Relaxed structures: Fm-3m Al(100) on P4/nmm ZrSiS(001)

8 cells of Al(100) on 5 of ZrSiS(001), with [010] along [120]; the film is strained by −0.4% and −0.4% in the plane and +0.6% along its normal. The learned potential PET-MAD placed the film on the substrate, for up to three pairs of terminations. DFT then relaxed up to 6 Å on each side of the interface, with the rest of the substrate held and the rest of the film rigid, and the same atoms of each slab alone.

The interface (Al48S20Si20Zr20), relaxed in r2SCAN+rVV10:
108
Lattice="3.5438 7.0876 0 -7.0876 3.5438 0 0 0 40.32" pbc="T T F"
S -5.315 3.546 6.9
S -1.771 3.546 6.9
S 1.773 3.546 6.9
S -1.771 7.09 6.9
S 1.773 7.09 6.9
Zr -3.542 1.774 7.856
Zr 0.002 1.774 7.856
Zr -3.542 5.317 7.856
Zr 0.002 5.317 7.856
Zr -3.542 8.861 7.856
Si -0.002 0.001 10.017
Si -1.772 1.772 10.017
Si -3.546 3.545 10.017
Si -0.002 3.545 10.017
Si -5.316 5.316 10.017
Si -1.772 5.316 10.017
Si 1.772 5.316 10.017
Si -3.546 7.088 10.017
Si -0.002 7.088 10.017
Si -1.772 8.859 10.017
Zr -5.316 3.544 12.178
Zr -1.772 3.544 12.178
Zr 1.772 3.544 12.178
Zr -1.772 7.088 12.178
Zr 1.772 7.088 12.178
S -3.544 1.772 13.062
S 0 1.772 13.062
S -3.544 5.316 13.062
S 0 5.316 13.062
S -3.544 8.86 13.062
S -5.316 3.544 15.044
S -1.772 3.544 15.044
S 1.772 3.544 15.044
S -1.772 7.088 15.044
S 1.772 7.088 15.044
Zr -3.544 1.772 15.929
Zr 0 1.772 15.929
Zr -3.544 5.316 15.929
Zr 0 5.316 15.929
Zr -3.544 8.86 15.929
Si -1.772 1.772 18.111
Si -7.084 3.546 18.118
Si -3.547 3.542 18.119
Si 0.002 3.544 18.107
Si -5.314 5.313 18.118
Si -1.772 5.314 18.107
Si 1.771 5.318 18.106
Si -3.544 7.088 18.111
Si -0.002 7.087 18.107
Si -1.774 8.863 18.118
Zr -5.314 7.084 20.25
Zr -5.315 3.544 20.295
Zr -1.776 3.543 20.253
Zr -1.773 7.092 20.253
Zr 1.776 7.09 20.25
S 0.001 5.315 21.181
S -0.003 1.81 21.254
S -3.506 5.321 21.256
S 0.004 8.819 21.253
S -3.584 8.859 21.251
Al -1.775 1.715 23.384
Al -3.541 7.03 23.384
Al 0.946 2.647 23.471
Al -2.616 4.316 23.474
Al 0.004 5.273 23.526
Al 2.636 6.218 23.466
Al -0.956 7.901 23.469
Al -5.31 3.508 23.552
Al -0.014 0.844 25.416
Al -3.525 2.608 25.416
Al -0.865 3.476 25.442
Al 1.797 4.403 25.441
Al -4.423 5.287 25.418
Al -1.79 6.138 25.441
Al 0.87 7.063 25.44
Al -2.659 8.798 25.415
Al 0.901 2.61 27.444
Al -5.313 3.497 27.429
Al -2.657 4.374 27.444
Al 0.002 5.269 27.428
Al 2.661 6.168 27.443
Al -0.893 7.929 27.443
Al -1.768 1.727 27.46
Al -3.54 7.043 27.46
Al 0.003 0.84 29.522
Al -3.541 2.612 29.522
Al -0.883 3.498 29.522
Al 1.775 4.384 29.522
Al -4.427 5.27 29.522
Al -1.769 6.156 29.522
Al 0.889 7.042 29.522
Al -2.655 8.814 29.522
Al -1.772 1.725 31.542
Al 0.886 2.611 31.542
Al -5.316 3.497 31.542
Al -2.658 4.383 31.542
Al 0 5.269 31.542
Al 2.658 6.155 31.542
Al -3.544 7.041 31.542
Al -0.886 7.926 31.542
Al 0 0.838 33.577
Al -3.544 2.61 33.577
Al -0.886 3.496 33.577
Al 1.772 4.382 33.577
Al -4.43 5.268 33.577
Al -1.772 6.154 33.577
Al 0.886 7.04 33.577
Al -2.658 8.812 33.577

The strained slab of Fm-3m Al(100) alone (Al48), relaxed in r2SCAN+rVV10:
48
Lattice="3.5438 7.0876 0 -7.0876 3.5438 0 0 0 24" pbc="T T F"
Al -1.763 1.726 6.906
Al 0.895 2.612 6.906
Al -5.307 3.498 6.906
Al -2.649 4.384 6.906
Al 0.009 5.27 6.906
Al 2.667 6.156 6.906
Al -3.535 7.042 6.906
Al -0.877 7.928 6.906
Al 0.009 0.84 8.919
Al -3.535 2.612 8.919
Al -0.877 3.498 8.919
Al 1.781 4.384 8.919
Al -4.421 5.27 8.919
Al -1.763 6.156 8.919
Al 0.895 7.042 8.919
Al -2.649 8.813 8.919
Al -1.763 1.726 10.938
Al 0.895 2.612 10.938
Al -5.307 3.498 10.938
Al -2.649 4.384 10.938
Al 0.009 5.27 10.938
Al 2.667 6.156 10.938
Al -3.535 7.042 10.938
Al -0.877 7.928 10.938
Al 0.009 0.84 13.013
Al -3.535 2.612 13.013
Al -0.877 3.498 13.013
Al 1.781 4.384 13.013
Al -4.421 5.27 13.013
Al -1.763 6.156 13.013
Al 0.895 7.042 13.013
Al -2.649 8.813 13.013
Al -1.766 1.725 15.033
Al 0.892 2.611 15.033
Al -5.31 3.497 15.033
Al -2.652 4.383 15.033
Al 0.006 5.269 15.033
Al 2.663 6.154 15.033
Al -3.538 7.04 15.033
Al -0.88 7.926 15.033
Al 0.006 0.838 17.068
Al -3.538 2.61 17.068
Al -0.88 3.496 17.068
Al 1.778 4.382 17.068
Al -4.424 5.268 17.068
Al -1.766 6.154 17.068
Al 0.892 7.04 17.068
Al -2.652 8.812 17.068
